Relaxed structures from a DFT study of these cases:
- a 2-atom Ni cluster on bare MgO(100)
- a single Ni adatom on bare MgO(100)
- a 3-atom Ni cluster on bare MgO(100)
- a 4-atom Ni cluster on bare MgO(100)
- a 5-atom Ni cluster on bare MgO(100)
- a 6-atom Ni cluster on bare MgO(100)

They can include metastable forms and reference structures, such as a clean host or a free molecule. Learned potentials proposed many of the starting structures, and made any amorphous part.

A slab (Mg48NiO48), relaxed in r2SCAN+rVV10 with the first 32 atoms held:
97
Lattice="11.8655 0 0 0 11.8655 0 0 0 22.7" pbc="T T F"
O 1.465 1.476 2
O 4.431 1.476 2
O 7.398 1.476 2
O 10.364 1.476 2
Mg 2.948 2.96 2.04
Mg 5.915 2.96 2.04
Mg 8.881 2.96 2.04
Mg 11.847 2.96 2.04
O 1.465 4.443 2
O 4.431 4.443 2
O 7.398 4.443 2
O 10.364 4.443 2
Mg 2.948 5.926 2.04
Mg 5.915 5.926 2.04
Mg 8.881 5.926 2.04
Mg 11.847 5.926 2.04
O 1.465 7.409 2
O 4.431 7.409 2
O 7.398 7.409 2
O 10.364 7.409 2
Mg 2.948 8.892 2.04
Mg 5.915 8.892 2.04
Mg 8.881 8.892 2.04
Mg 11.847 8.892 2.04
O 1.465 10.376 2
O 4.431 10.376 2
O 7.398 10.376 2
O 10.364 10.376 2
Mg 2.948 11.859 2.04
Mg 5.915 11.859 2.04
Mg 8.881 11.859 2.04
Mg 11.847 11.859 2.04
Mg 1.465 1.475 4.119
Mg 4.429 1.474 4.118
Mg 7.398 1.477 4.128
Mg 10.367 1.474 4.119
O 2.948 2.958 4.118
O 5.921 2.966 4.136
O 8.875 2.966 4.136
O 11.848 2.957 4.118
Mg 1.465 4.443 4.117
Mg 4.432 4.443 4.128
Mg 7.398 4.443 4.101
Mg 10.363 4.443 4.128
O 2.948 5.928 4.118
O 5.921 5.92 4.136
O 8.875 5.92 4.136
O 11.848 5.928 4.118
Mg 1.465 7.411 4.119
Mg 4.429 7.412 4.119
Mg 7.398 7.408 4.129
Mg 10.367 7.412 4.119
O 2.947 8.893 4.118
O 5.912 8.893 4.117
O 8.883 8.893 4.118
O 11.848 8.893 4.118
Mg 1.465 10.376 4.118
Mg 4.43 10.376 4.119
Mg 7.398 10.376 4.117
Mg 10.365 10.376 4.119
O 2.947 11.858 4.119
O 5.913 11.859 4.118
O 8.883 11.859 4.118
O 11.848 11.858 4.119
O 1.465 1.476 6.238
O 4.42 1.465 6.238
O 7.398 1.466 6.226
O 10.376 1.465 6.238
Mg 5.867 2.913 6.239
Mg 8.929 2.912 6.239
Mg 2.939 2.961 6.2
Mg 11.856 2.961 6.2
O 1.465 4.443 6.236
O 4.419 4.443 6.225
O 10.377 4.443 6.225
Mg 2.939 5.925 6.2
Mg 11.857 5.925 6.2
Mg 5.867 5.973 6.24
Mg 8.929 5.973 6.24
O 1.465 7.41 6.238
O 4.42 7.421 6.238
O 7.398 7.42 6.225
O 10.376 7.421 6.238
Mg 2.946 8.895 6.201
Mg 5.916 8.901 6.2
Mg 8.88 8.901 6.2
Mg 11.85 8.895 6.202
O 1.465 10.376 6.24
O 4.432 10.376 6.238
O 7.398 10.376 6.236
O 10.364 10.376 6.238
Mg 2.946 11.856 6.201
Mg 5.916 11.85 6.2
Mg 8.88 11.85 6.2
Mg 11.85 11.856 6.202
O 7.397 4.442 6.267
Ni 7.399 4.447 8.046

A slab (Mg48NiO48), relaxed in PBEsol with the first 32 atoms held:
97
Lattice="11.8655 0 0 0 11.8655 0 0 0 22.7" pbc="T T F"
O 1.465 1.476 2
O 4.431 1.476 2
O 7.398 1.476 2
O 10.364 1.476 2
Mg 2.948 2.96 2.04
Mg 5.915 2.96 2.04
Mg 8.881 2.96 2.04
Mg 11.847 2.96 2.04
O 1.465 4.443 2
O 4.431 4.443 2
O 7.398 4.443 2
O 10.364 4.443 2
Mg 2.948 5.926 2.04
Mg 5.915 5.926 2.04
Mg 8.881 5.926 2.04
Mg 11.847 5.926 2.04
O 1.465 7.409 2
O 4.431 7.409 2
O 7.398 7.409 2
O 10.364 7.409 2
Mg 2.948 8.892 2.04
Mg 5.915 8.892 2.04
Mg 8.881 8.892 2.04
Mg 11.847 8.892 2.04
O 1.465 10.376 2
O 4.431 10.376 2
O 7.398 10.376 2
O 10.364 10.376 2
Mg 2.948 11.859 2.04
Mg 5.915 11.859 2.04
Mg 8.881 11.859 2.04
Mg 11.847 11.859 2.04
Mg 1.465 1.475 4.133
Mg 4.429 1.474 4.133
Mg 7.398 1.478 4.144
Mg 10.366 1.474 4.133
O 2.948 2.957 4.131
O 11.848 2.957 4.13
Mg 1.465 4.443 4.131
Mg 4.433 4.443 4.144
Mg 7.398 4.443 4.112
Mg 10.363 4.443 4.144
O 2.948 5.928 4.131
O 11.848 5.928 4.131
Mg 1.465 7.411 4.133
Mg 4.429 7.411 4.133
Mg 7.398 7.408 4.144
Mg 10.366 7.411 4.134
O 2.947 8.893 4.132
O 5.912 8.893 4.13
O 8.883 8.893 4.131
O 11.848 8.893 4.132
Mg 1.465 10.376 4.132
Mg 4.43 10.376 4.133
Mg 7.398 10.376 4.131
Mg 10.366 10.376 4.133
O 2.947 11.858 4.132
O 5.912 11.858 4.131
O 8.883 11.858 4.131
O 11.848 11.858 4.132
O 5.921 2.966 4.151
O 8.874 2.966 4.151
O 5.921 5.92 4.151
O 8.874 5.92 4.151
Mg 2.939 2.96 6.224
Mg 11.856 2.96 6.225
Mg 2.939 5.925 6.225
Mg 11.857 5.925 6.225
Mg 2.946 8.895 6.226
Mg 5.915 8.902 6.225
Mg 8.88 8.902 6.225
Mg 11.85 8.895 6.226
Mg 5.915 11.85 6.225
Mg 8.88 11.85 6.225
Mg 2.946 11.856 6.226
Mg 11.85 11.856 6.226
O 1.465 1.476 6.268
O 4.419 1.464 6.269
O 7.398 1.461 6.255
O 10.377 1.464 6.269
Mg 5.868 2.913 6.27
Mg 8.927 2.913 6.27
O 1.465 4.443 6.266
O 4.416 4.443 6.255
O 7.398 4.442 6.285
O 10.379 4.443 6.255
Mg 5.868 5.972 6.27
Mg 8.927 5.973 6.27
O 1.465 7.41 6.268
O 4.419 7.422 6.269
O 7.398 7.424 6.255
O 10.377 7.422 6.269
O 1.465 10.376 6.27
O 4.431 10.376 6.268
O 7.398 10.376 6.266
O 10.365 10.376 6.269
Ni 7.398 4.444 8.045

A slab (Mg48NiO48), relaxed in rev-vdW-DF2 with the first 32 atoms held:
97
Lattice="11.8655 0 0 0 11.8655 0 0 0 22.7" pbc="T T F"
O 1.465 1.476 2
O 4.431 1.476 2
O 7.398 1.476 2
O 10.364 1.476 2
Mg 2.948 2.96 2.04
Mg 5.915 2.96 2.04
Mg 8.881 2.96 2.04
Mg 11.847 2.96 2.04
O 1.465 4.443 2
O 4.431 4.443 2
O 7.398 4.443 2
O 10.364 4.443 2
Mg 2.948 5.926 2.04
Mg 5.915 5.926 2.04
Mg 8.881 5.926 2.04
Mg 11.847 5.926 2.04
O 1.465 7.409 2
O 4.431 7.409 2
O 7.398 7.409 2
O 10.364 7.409 2
Mg 2.948 8.892 2.04
Mg 5.915 8.892 2.04
Mg 8.881 8.892 2.04
Mg 11.847 8.892 2.04
O 1.465 10.376 2
O 4.431 10.376 2
O 7.398 10.376 2
O 10.364 10.376 2
Mg 2.948 11.859 2.04
Mg 5.915 11.859 2.04
Mg 8.881 11.859 2.04
Mg 11.847 11.859 2.04
Mg 1.465 1.475 4.148
Mg 4.43 1.475 4.149
Mg 10.366 1.475 4.149
O 2.948 2.958 4.147
O 11.848 2.957 4.147
Mg 1.465 4.443 4.146
Mg 7.398 4.443 4.128
O 2.948 5.928 4.147
O 11.848 5.928 4.147
Mg 1.465 7.41 4.148
Mg 4.43 7.411 4.149
Mg 10.366 7.411 4.15
O 2.947 8.893 4.149
O 5.912 8.893 4.147
O 8.883 8.893 4.147
O 11.848 8.893 4.149
Mg 1.465 10.376 4.148
Mg 4.43 10.376 4.148
Mg 7.398 10.376 4.146
Mg 10.365 10.376 4.148
O 2.947 11.858 4.149
O 5.912 11.859 4.147
O 8.883 11.858 4.148
O 11.848 11.858 4.149
Mg 7.398 1.478 4.16
O 5.921 2.966 4.167
O 8.874 2.966 4.167
Mg 4.433 4.443 4.16
Mg 10.363 4.443 4.16
O 5.921 5.919 4.167
O 8.874 5.919 4.167
Mg 7.398 7.408 4.16
O 1.465 1.476 6.297
O 4.42 1.465 6.298
O 7.398 1.464 6.282
O 10.376 1.465 6.298
Mg 5.871 2.916 6.305
Mg 8.925 2.916 6.306
Mg 2.94 2.961 6.26
Mg 11.856 2.961 6.261
O 1.465 4.443 6.295
O 4.419 4.443 6.282
O 7.398 4.443 6.332
O 10.376 4.443 6.282
Mg 2.94 5.925 6.26
Mg 11.856 5.925 6.261
Mg 5.871 5.97 6.306
Mg 8.925 5.97 6.306
O 1.465 7.41 6.297
O 4.42 7.421 6.298
O 7.398 7.421 6.282
O 10.376 7.421 6.298
Mg 2.946 8.895 6.262
Mg 5.915 8.901 6.26
Mg 8.88 8.901 6.261
Mg 11.85 8.895 6.262
O 1.465 10.376 6.299
O 4.431 10.376 6.297
O 7.398 10.376 6.295
O 10.364 10.376 6.297
Mg 2.946 11.857 6.262
Mg 5.915 11.851 6.26
Mg 8.88 11.851 6.26
Mg 11.85 11.857 6.262
Ni 7.398 4.443 8.118

A slab (Mg48Ni2O48, net moment 2 μB), relaxed in r2SCAN+rVV10 with the first 32 atoms held:
98
Lattice="11.8655 0 0 0 11.8655 0 0 0 22.7" pbc="T T F"
O 1.465 1.476 2
O 4.431 1.476 2
O 7.398 1.476 2
O 10.364 1.476 2
Mg 2.948 2.96 2.04
Mg 5.915 2.96 2.04
Mg 8.881 2.96 2.04
Mg 11.847 2.96 2.04
O 1.465 4.443 2
O 4.431 4.443 2
O 7.398 4.443 2
O 10.364 4.443 2
Mg 2.948 5.926 2.04
Mg 5.915 5.926 2.04
Mg 8.881 5.926 2.04
Mg 11.847 5.926 2.04
O 1.465 7.409 2
O 4.431 7.409 2
O 7.398 7.409 2
O 10.364 7.409 2
Mg 2.948 8.892 2.04
Mg 5.915 8.892 2.04
Mg 8.881 8.892 2.04
Mg 11.847 8.892 2.04
O 1.465 10.376 2
O 4.431 10.376 2
O 7.398 10.376 2
O 10.364 10.376 2
Mg 2.948 11.859 2.04
Mg 5.915 11.859 2.04
Mg 8.881 11.859 2.04
Mg 11.847 11.859 2.04
Mg 1.467 1.481 4.12
Mg 4.434 1.481 4.114
Mg 7.395 1.481 4.114
Mg 10.362 1.481 4.12
O 2.953 2.962 4.111
O 5.915 2.961 4.113
O 8.877 2.961 4.111
O 11.847 2.961 4.109
Mg 1.467 4.443 4.113
Mg 4.433 4.443 4.115
Mg 7.397 4.443 4.115
Mg 10.362 4.443 4.113
O 2.952 5.924 4.111
O 5.915 5.925 4.113
O 8.877 5.924 4.111
O 11.847 5.925 4.11
Mg 1.467 7.405 4.12
Mg 4.435 7.404 4.114
Mg 7.394 7.404 4.114
Mg 10.362 7.405 4.12
O 2.946 8.895 4.124
O 5.915 8.891 4.114
O 8.883 8.895 4.124
Mg 1.464 10.376 4.122
Mg 4.432 10.376 4.12
Mg 7.397 10.376 4.12
Mg 10.365 10.375 4.122
O 2.945 11.856 4.124
O 5.915 11.86 4.114
O 8.884 11.856 4.124
O 11.847 8.904 4.153
O 11.847 11.847 4.153
Mg 2.989 0.034 6.204
Mg 8.84 0.034 6.204
O 1.479 1.504 6.211
O 4.441 1.485 6.229
O 7.388 1.485 6.229
O 10.35 1.504 6.211
Mg 2.95 2.97 6.194
Mg 5.915 2.964 6.196
Mg 8.879 2.97 6.195
Mg 11.848 2.979 6.193
O 1.466 4.443 6.226
O 4.432 4.443 6.231
O 7.397 4.443 6.231
O 10.363 4.443 6.226
Mg 2.95 5.916 6.195
Mg 5.914 5.922 6.196
Mg 8.879 5.915 6.195
Mg 11.847 5.905 6.193
O 1.479 7.382 6.211
O 4.441 7.4 6.229
O 7.388 7.4 6.229
O 10.35 7.382 6.211
Mg 2.989 8.852 6.204
Mg 5.915 8.894 6.197
Mg 8.841 8.852 6.205
O 4.439 10.376 6.233
O 7.39 10.376 6.233
Mg 5.914 11.858 6.197
Mg 11.848 0.1 6.267
Mg 11.847 8.785 6.267
O 1.541 10.376 6.268
O 10.288 10.375 6.268
Ni 1.093 10.376 8.111
Ni 10.736 10.376 8.111

A slab (Mg48Ni2O48, net moment 2 μB), relaxed in r2SCAN+rVV10 with the first 32 atoms held:
98
Lattice="11.8655 0 0 0 11.8655 0 0 0 22.7" pbc="T T F"
O 1.465 1.476 2
O 4.431 1.476 2
O 7.398 1.476 2
O 10.364 1.476 2
Mg 2.948 2.96 2.04
Mg 5.915 2.96 2.04
Mg 8.881 2.96 2.04
Mg 11.847 2.96 2.04
O 1.465 4.443 2
O 4.431 4.443 2
O 7.398 4.443 2
O 10.364 4.443 2
Mg 2.948 5.926 2.04
Mg 5.915 5.926 2.04
Mg 8.881 5.926 2.04
Mg 11.847 5.926 2.04
O 1.465 7.409 2
O 4.431 7.409 2
O 7.398 7.409 2
O 10.364 7.409 2
Mg 2.948 8.892 2.04
Mg 5.915 8.892 2.04
Mg 8.881 8.892 2.04
Mg 11.847 8.892 2.04
O 1.465 10.376 2
O 4.431 10.376 2
O 7.398 10.376 2
O 10.364 10.376 2
Mg 2.948 11.859 2.04
Mg 5.915 11.859 2.04
Mg 8.881 11.859 2.04
Mg 11.847 11.859 2.04
Mg 1.468 1.472 4.115
Mg 4.428 1.472 4.115
Mg 7.396 1.473 4.122
Mg 10.366 1.473 4.122
O 2.948 2.958 4.117
O 5.916 2.961 4.124
O 11.846 2.961 4.124
Mg 1.466 4.443 4.122
Mg 4.43 4.443 4.122
Mg 7.398 4.443 4.128
Mg 10.364 4.443 4.128
O 2.948 5.928 4.117
O 5.916 5.924 4.124
O 11.846 5.924 4.124
Mg 1.468 7.414 4.115
Mg 4.428 7.414 4.115
Mg 7.396 7.413 4.122
Mg 10.366 7.413 4.122
O 2.948 8.894 4.116
O 5.91 8.894 4.114
O 8.881 8.894 4.113
O 11.851 8.894 4.114
Mg 1.466 10.376 4.116
Mg 4.43 10.376 4.116
Mg 7.396 10.376 4.114
Mg 10.366 10.376 4.114
O 2.948 11.857 4.116
O 5.91 11.857 4.114
O 8.881 11.857 4.113
O 11.851 11.857 4.114
O 8.881 2.971 4.156
O 8.881 5.915 4.156
O 7.383 1.448 6.216
O 10.379 1.448 6.216
O 1.474 1.467 6.233
O 4.422 1.467 6.233
Mg 0.025 2.918 6.209
Mg 5.871 2.918 6.208
Mg 2.948 2.961 6.203
O 1.476 4.443 6.234
O 4.42 4.443 6.234
Mg 2.948 5.925 6.203
Mg 0.025 5.967 6.209
Mg 5.871 5.967 6.209
O 1.474 7.418 6.233
O 4.422 7.418 6.233
O 7.383 7.437 6.216
O 10.379 7.438 6.216
Mg 2.948 8.896 6.201
Mg 5.912 8.903 6.199
Mg 8.881 8.914 6.198
Mg 11.849 8.903 6.199
O 1.466 10.376 6.235
O 4.43 10.376 6.235
O 7.397 10.376 6.23
O 10.365 10.376 6.23
Mg 5.913 11.848 6.199
Mg 8.881 11.837 6.198
Mg 11.849 11.848 6.199
Mg 2.948 11.855 6.2
Mg 8.881 2.846 6.28
O 7.312 4.443 6.276
O 10.45 4.443 6.276
Mg 8.881 6.04 6.279
Ni 7.767 4.443 8.118
Ni 9.995 4.443 8.119

A slab (Mg48Ni2O48, net moment 2 μB), relaxed in r2SCAN+rVV10 with the first 32 atoms held:
98
Lattice="11.8655 0 0 0 11.8655 0 0 0 22.7" pbc="T T F"
O 1.465 1.476 2
O 4.431 1.476 2
O 7.398 1.476 2
O 10.364 1.476 2
Mg 2.948 2.96 2.04
Mg 5.915 2.96 2.04
Mg 8.881 2.96 2.04
Mg 11.847 2.96 2.04
O 1.465 4.443 2
O 4.431 4.443 2
O 7.398 4.443 2
O 10.364 4.443 2
Mg 2.948 5.926 2.04
Mg 5.915 5.926 2.04
Mg 8.881 5.926 2.04
Mg 11.847 5.926 2.04
O 1.465 7.409 2
O 4.431 7.409 2
O 7.398 7.409 2
O 10.364 7.409 2
Mg 2.948 8.892 2.04
Mg 5.915 8.892 2.04
Mg 8.881 8.892 2.04
Mg 11.847 8.892 2.04
O 1.465 10.376 2
O 4.431 10.376 2
O 7.398 10.376 2
O 10.364 10.376 2
Mg 2.948 11.859 2.04
Mg 5.915 11.859 2.04
Mg 8.881 11.859 2.04
Mg 11.847 11.859 2.04
Mg 1.465 1.478 4.119
Mg 4.428 1.48 4.117
Mg 7.399 1.476 4.127
Mg 10.368 1.481 4.118
O 2.947 2.961 4.117
O 5.913 2.96 4.117
O 8.883 2.961 4.117
O 11.849 2.962 4.117
Mg 1.465 4.443 4.118
Mg 4.43 4.442 4.119
Mg 7.398 4.442 4.118
Mg 10.366 4.443 4.12
O 2.947 5.925 4.117
O 5.913 5.926 4.118
O 8.882 5.927 4.118
O 11.848 5.925 4.117
Mg 1.464 7.408 4.119
Mg 4.426 7.404 4.116
Mg 7.398 7.407 4.125
Mg 10.368 7.406 4.118
O 2.948 8.891 4.118
O 5.919 8.897 4.13
O 8.874 8.897 4.133
O 11.847 8.891 4.117
Mg 1.464 10.376 4.118
Mg 4.43 10.376 4.124
Mg 7.399 10.377 4.104
Mg 10.364 10.377 4.127
O 2.949 11.86 4.118
O 5.92 11.851 4.133
O 8.875 11.853 4.137
O 11.848 11.861 4.117
Mg 5.867 0.042 6.224
Mg 8.939 0.052 6.241
O 1.466 1.477 6.236
O 4.42 1.487 6.233
O 7.397 1.483 6.22
O 10.38 1.492 6.231
Mg 2.946 2.962 6.201
Mg 5.915 2.967 6.202
Mg 8.881 2.969 6.203
Mg 11.851 2.963 6.201
O 1.465 4.443 6.237
O 4.431 4.443 6.236
O 7.398 4.443 6.235
O 10.364 4.444 6.236
Mg 2.945 5.923 6.201
Mg 5.915 5.916 6.201
Mg 8.881 5.918 6.202
Mg 11.85 5.924 6.201
O 1.465 7.409 6.236
O 4.421 7.399 6.234
O 7.396 7.405 6.231
O 10.374 7.399 6.234
Mg 5.866 8.844 6.208
Mg 8.929 8.845 6.222
Mg 2.938 8.893 6.201
Mg 11.855 8.893 6.202
O 1.465 10.376 6.235
O 4.428 10.373 6.23
O 10.37 10.374 6.222
Mg 2.939 11.859 6.202
Mg 11.857 11.859 6.203
O 7.378 10.352 6.285
Ni 7.532 10.532 8.107
Ni 7.949 10.992 10.097

A slab (Mg48Ni2O48, net moment 2 μB), relaxed in r2SCAN+rVV10 with the first 32 atoms held:
98
Lattice="11.8655 0 0 0 11.8655 0 0 0 22.7" pbc="T T F"
O 1.465 1.476 2
O 4.431 1.476 2
O 7.398 1.476 2
O 10.364 1.476 2
Mg 2.948 2.96 2.04
Mg 5.915 2.96 2.04
Mg 8.881 2.96 2.04
Mg 11.847 2.96 2.04
O 1.465 4.443 2
O 4.431 4.443 2
O 7.398 4.443 2
O 10.364 4.443 2
Mg 2.948 5.926 2.04
Mg 5.915 5.926 2.04
Mg 8.881 5.926 2.04
Mg 11.847 5.926 2.04
O 1.465 7.409 2
O 4.431 7.409 2
O 7.398 7.409 2
O 10.364 7.409 2
Mg 2.948 8.892 2.04
Mg 5.915 8.892 2.04
Mg 8.881 8.892 2.04
Mg 11.847 8.892 2.04
O 1.465 10.376 2
O 4.431 10.376 2
O 7.398 10.376 2
O 10.364 10.376 2
Mg 2.948 11.859 2.04
Mg 5.915 11.859 2.04
Mg 8.881 11.859 2.04
Mg 11.847 11.859 2.04
O 2.954 -0.001 4.133
O 5.909 -0.001 4.132
Mg 1.464 1.476 4.125
Mg 4.431 1.477 4.102
Mg 7.399 1.476 4.125
Mg 10.364 1.476 4.117
O 2.954 2.954 4.133
O 5.909 2.954 4.132
O 8.881 2.961 4.117
O 11.848 2.961 4.117
Mg 1.461 4.447 4.117
Mg 4.431 4.444 4.125
Mg 7.402 4.447 4.117
Mg 10.364 4.444 4.119
O 2.947 5.926 4.117
O 5.916 5.926 4.117
O 8.882 5.927 4.117
O 11.846 5.927 4.116
Mg 1.464 7.409 4.119
Mg 4.431 7.409 4.117
Mg 7.399 7.409 4.119
Mg 10.364 7.409 4.118
O 2.947 8.893 4.117
O 5.916 8.893 4.117
O 8.882 8.891 4.117
O 11.846 8.891 4.116
Mg 1.46 10.371 4.117
Mg 4.431 10.375 4.124
Mg 7.402 10.371 4.117
Mg 10.364 10.374 4.119
O 8.881 11.857 4.117
O 11.847 11.857 4.117
O 1.461 1.476 6.224
O 7.401 1.476 6.224
O 10.364 1.476 6.233
Mg 2.898 3.01 6.224
Mg 5.965 3.009 6.221
Mg 8.89 2.959 6.201
Mg 11.839 2.959 6.201
O 4.432 4.447 6.224
O 10.364 4.443 6.235
O 1.453 4.455 6.231
O 7.41 4.454 6.231
Mg 2.948 5.935 6.201
Mg 5.914 5.935 6.201
Mg 8.884 5.928 6.2
Mg 11.845 5.928 6.2
O 1.465 7.409 6.235
O 4.431 7.409 6.233
O 7.398 7.409 6.235
O 10.364 7.409 6.236
Mg 2.949 8.883 6.201
Mg 5.914 8.884 6.2
Mg 8.883 8.89 6.2
Mg 11.845 8.89 6.2
O 1.454 10.364 6.231
O 4.432 10.372 6.224
O 7.409 10.365 6.232
O 10.364 10.375 6.235
Mg 2.899 11.808 6.222
Mg 5.963 11.811 6.22
Mg 8.89 11.859 6.201
Mg 11.839 11.859 6.201
O 4.434 1.475 6.279
Ni 4.396 1.508 8.115
Ni 4.339 1.555 10.204

A slab (Mg48Ni2O48, net moment 2 μB), relaxed in PBEsol with the first 32 atoms held:
98
Lattice="11.8655 0 0 0 11.8655 0 0 0 22.7" pbc="T T F"
O 1.465 1.476 2
O 4.431 1.476 2
O 7.398 1.476 2
O 10.364 1.476 2
Mg 2.948 2.96 2.04
Mg 5.915 2.96 2.04
Mg 8.881 2.96 2.04
Mg 11.847 2.96 2.04
O 1.465 4.443 2
O 4.431 4.443 2
O 7.398 4.443 2
O 10.364 4.443 2
Mg 2.948 5.926 2.04
Mg 5.915 5.926 2.04
Mg 8.881 5.926 2.04
Mg 11.847 5.926 2.04
O 1.465 7.409 2
O 4.431 7.409 2
O 7.398 7.409 2
O 10.364 7.409 2
Mg 2.948 8.892 2.04
Mg 5.915 8.892 2.04
Mg 8.881 8.892 2.04
Mg 11.847 8.892 2.04
O 1.465 10.376 2
O 4.431 10.376 2
O 7.398 10.376 2
O 10.364 10.376 2
Mg 2.948 11.859 2.04
Mg 5.915 11.859 2.04
Mg 8.881 11.859 2.04
Mg 11.847 11.859 2.04
Mg 1.468 1.472 4.13
Mg 4.428 1.472 4.13
Mg 7.396 1.472 4.137
Mg 10.366 1.472 4.137
O 2.948 2.958 4.13
O 5.918 2.963 4.142
O 11.844 2.963 4.142
Mg 1.466 4.443 4.138
Mg 4.431 4.443 4.138
Mg 7.399 4.443 4.138
Mg 10.363 4.443 4.138
O 2.948 5.928 4.13
O 5.918 5.923 4.142
O 11.844 5.923 4.142
Mg 1.468 7.413 4.13
Mg 4.428 7.413 4.13
Mg 7.396 7.413 4.137
Mg 10.366 7.413 4.137
O 2.948 8.894 4.129
O 5.91 8.894 4.126
O 8.881 8.894 4.125
O 11.851 8.894 4.126
Mg 1.466 10.376 4.13
Mg 4.43 10.376 4.13
Mg 7.396 10.376 4.128
Mg 10.366 10.376 4.128
O 2.948 11.857 4.129
O 5.91 11.857 4.127
O 8.881 11.857 4.126
O 11.851 11.857 4.127
O 8.881 2.972 4.173
O 8.881 5.914 4.173
O 7.383 1.446 6.245
O 10.379 1.446 6.245
Mg 0.025 2.917 6.241
Mg 5.871 2.917 6.241
Mg 2.948 2.961 6.228
Mg 2.948 5.925 6.228
Mg 0.025 5.968 6.241
Mg 5.871 5.969 6.241
O 7.383 7.44 6.245
O 10.379 7.44 6.245
Mg 2.948 8.897 6.226
Mg 5.912 8.904 6.224
Mg 8.881 8.915 6.222
Mg 11.85 8.904 6.224
Mg 5.912 11.847 6.224
Mg 8.881 11.836 6.222
Mg 11.85 11.847 6.224
Mg 2.948 11.854 6.226
O 1.475 1.466 6.264
O 4.421 1.466 6.264
Mg 8.881 2.843 6.305
O 1.474 4.443 6.266
O 4.422 4.443 6.266
O 7.314 4.443 6.301
O 10.448 4.443 6.301
Mg 8.881 6.043 6.305
O 1.475 7.419 6.264
O 4.421 7.419 6.264
O 1.466 10.376 6.265
O 4.43 10.376 6.264
O 7.397 10.376 6.26
O 10.365 10.376 6.26
Ni 7.777 4.443 8.115
Ni 9.985 4.443 8.115

A slab (Mg48Ni2O48, net moment 2 μB), relaxed in rev-vdW-DF2 with the first 32 atoms held:
98
Lattice="11.8655 0 0 0 11.8655 0 0 0 22.7" pbc="T T F"
O 1.465 1.476 2
O 4.431 1.476 2
O 7.398 1.476 2
O 10.364 1.476 2
Mg 2.948 2.96 2.04
Mg 5.915 2.96 2.04
Mg 8.881 2.96 2.04
Mg 11.847 2.96 2.04
O 1.465 4.443 2
O 4.431 4.443 2
O 7.398 4.443 2
O 10.364 4.443 2
Mg 2.948 5.926 2.04
Mg 5.915 5.926 2.04
Mg 8.881 5.926 2.04
Mg 11.847 5.926 2.04
O 1.465 7.409 2
O 4.431 7.409 2
O 7.398 7.409 2
O 10.364 7.409 2
Mg 2.948 8.892 2.04
Mg 5.915 8.892 2.04
Mg 8.881 8.892 2.04
Mg 11.847 8.892 2.04
O 1.465 10.376 2
O 4.431 10.376 2
O 7.398 10.376 2
O 10.364 10.376 2
Mg 2.948 11.859 2.04
Mg 5.915 11.859 2.04
Mg 8.881 11.859 2.04
Mg 11.847 11.859 2.04
Mg 1.468 1.472 4.146
Mg 4.429 1.472 4.146
O 2.948 2.958 4.148
O 2.948 5.928 4.148
Mg 1.468 7.413 4.146
Mg 4.429 7.413 4.146
O 2.948 8.894 4.146
O 5.911 8.894 4.143
O 8.881 8.893 4.142
O 11.851 8.894 4.144
Mg 1.466 10.376 4.146
Mg 4.43 10.376 4.146
Mg 7.396 10.376 4.143
Mg 10.366 10.376 4.143
O 2.948 11.857 4.146
O 5.911 11.857 4.144
O 8.881 11.858 4.142
O 11.851 11.857 4.144
Mg 7.396 1.473 4.154
Mg 10.366 1.473 4.154
O 5.918 2.963 4.159
O 8.881 2.972 4.187
O 11.844 2.963 4.159
Mg 1.465 4.443 4.154
Mg 4.431 4.443 4.154
Mg 7.399 4.443 4.153
Mg 10.362 4.443 4.153
O 5.918 5.922 4.159
O 8.881 5.914 4.187
O 11.844 5.922 4.159
Mg 7.396 7.413 4.154
Mg 10.366 7.413 4.154
O 7.384 1.45 6.274
O 10.377 1.45 6.274
O 1.474 1.467 6.293
O 4.422 1.467 6.293
Mg 0.022 2.919 6.276
Mg 5.874 2.919 6.276
Mg 8.881 2.853 6.338
Mg 2.948 2.961 6.265
O 1.472 4.443 6.295
O 4.424 4.443 6.295
O 7.328 4.443 6.341
O 10.433 4.443 6.341
Mg 2.948 5.925 6.265
Mg 0.022 5.966 6.276
Mg 5.874 5.966 6.276
Mg 8.881 6.033 6.338
O 1.474 7.418 6.293
O 4.422 7.418 6.293
O 7.384 7.436 6.274
O 10.377 7.436 6.274
Mg 2.948 8.896 6.263
Mg 5.913 8.903 6.261
Mg 8.881 8.913 6.258
Mg 11.849 8.903 6.261
O 1.466 10.376 6.294
O 4.431 10.376 6.294
O 7.397 10.376 6.288
O 10.365 10.376 6.288
Mg 5.913 11.848 6.261
Mg 8.881 11.838 6.258
Mg 11.849 11.848 6.261
Mg 2.948 11.855 6.263
Ni 7.761 4.443 8.198
Ni 10.001 4.443 8.199
